Relaxed surfaces of CuPt (P4/mmm)

Miller indices refer to the conventional cell with roughly a = 2.7 Å, c = 3.6 Å. A slab's termination, or an adsorbate's site, needn't be the most stable one. Unless it was free, the lattice is the bulk crystal's, which may come from another functional.

A (101) slab (7 Cu and 7 Pt atoms), relaxed in r2SCAN:
14
Lattice="2.7496 0 0 0 4.5026 0 0 0 27.2841" pbc="T T F"
Pt 1.375 0.431 7.123
Cu 0 2.664 7.132
Cu 0 1.091 9.283
Pt 1.375 3.343 9.306
Pt 1.375 1.717 11.458
Cu 0 3.967 11.473
Pt 1.375 0.038 13.642
Cu 0 2.289 13.642
Cu 0 0.611 15.811
Pt 1.375 2.861 15.826
Pt 1.375 1.235 17.978
Cu 0 3.487 18.001
Cu 0 1.914 20.152
Pt 1.375 4.147 20.161

A (100) slab (12 Cu and 12 Pt atoms), relaxed in r2SCAN:
24
Lattice="2.7496 0 0 0 7.1311 0 0 0 30.7174" pbc="T T F"
Pt 1.375 5.348 7.3
Cu 0 0.043 8.512
Cu 0 3.522 8.512
Pt 1.375 1.783 9.792
Pt 1.375 5.348 9.933
Cu 0 0.026 11.24
Cu 0 3.54 11.24
Pt 1.375 1.783 12.604
Pt 1.375 5.348 12.62
Cu 0 3.569 13.987
Cu 0 7.128 13.987
Pt 1.375 1.783 15.346
Pt 1.375 5.348 15.371
Cu 0 0.003 16.731
Cu 0 3.562 16.731
Pt 1.375 1.783 18.097
Pt 1.375 5.348 18.113
Cu 0 3.591 19.478
Cu 0 7.105 19.478
Pt 1.375 1.783 20.785
Pt 1.375 5.348 20.925
Cu 0 3.609 22.206
Cu 0 7.088 22.206
Pt 1.375 1.783 23.418

A (201) slab (12 Cu and 12 Pt atoms), relaxed in r2SCAN with the first 10 atoms held:
24
Lattice="2.7496 0 0 0 7.6428 0 0 0 28.9714" pbc="T T F"
Pt 1.375 0.18 11.6
Cu 0 5.664 12.241
Pt 1.375 3.506 12.882
Cu 0 1.348 13.524
Pt 1.375 6.833 14.165
Cu 0 4.675 14.806
Pt 1.375 2.517 15.448
Cu 0 0.359 16.089
Pt 1.375 5.844 16.73
Cu 0 3.686 17.372
Cu 0 7.493 7.344
Pt 1.375 5.389 7.789
Cu 0 3.278 8.357
Pt 1.375 1.215 8.994
Cu 0 6.639 9.704
Pt 1.375 4.461 10.335
Cu 0 2.32 10.961
Pt 1.375 1.549 18.017
Cu 0 7.042 18.655
Pt 1.375 4.873 19.245
Cu 0 2.699 19.978
Pt 1.375 0.57 20.585
Cu 0 6.138 21.185
Pt 1.375 4.032 21.743

A (102) slab (10 Cu and 10 Pt atoms), relaxed in r2SCAN with the first 8 atoms held:
20
Lattice="2.7496 0 0 0 6.5539 0 0 0 28.4306" pbc="T T F"
Cu 0 6.187 11.598
Pt 1.375 1.756 12.346
Cu 0 3.88 13.093
Pt 1.375 6.003 13.841
Cu 0 1.573 14.589
Pt 1.375 3.696 15.337
Cu 0 5.819 16.085
Pt 1.375 1.389 16.833
Cu 0 0.13 7.251
Pt 1.375 2.194 7.91
Cu 0 4.279 8.51
Pt 1.375 6.326 9.36
Cu 0 1.928 10.108
Pt 1.375 4.056 10.827
Cu 0 3.513 17.624
Pt 1.375 5.644 18.324
Cu 0 1.282 19.044
Pt 1.375 3.418 19.933
Cu 0 5.548 20.573
Pt 1.375 1.069 21.207
